Relaxed structures: CuSn with In on 5 of 10 Sn sites

The cell and atoms relaxed within their starting symmetry. The learned potential PET-MAD chose the sites of any additives.

The crystal (Cu10In5Sn5), relaxed in r2SCAN:
20
Lattice="6.5125 0.0002 0.0196 0.0002 7.1191 0.0001 -0.0377 -3.5594 7.9701" pbc="T T T"
Cu 3.245 3.574 0.023
Sn 0.953 4.727 0.764
Sn 4.24 5.945 0.768
Cu 1.945 -0.037 1.602
Cu 5.19 3.609 1.635
In 6.169 1.212 2.414
In 2.938 2.347 2.434
Cu 3.915 -0.075 3.175
Cu 0.667 3.608 3.164
Sn 1.61 -1.15 3.997
Sn 4.885 4.706 4.038
Cu 5.834 -0.042 4.796
Cu 2.561 3.605 4.813
In 0.282 2.359 5.541
In 3.568 1.189 5.551
Cu 1.277 -0.007 6.373
Cu 4.511 3.576 6.401
Sn 2.236 -2.364 7.215
In 5.494 -1.171 7.227
Cu -0.026 3.548 7.959
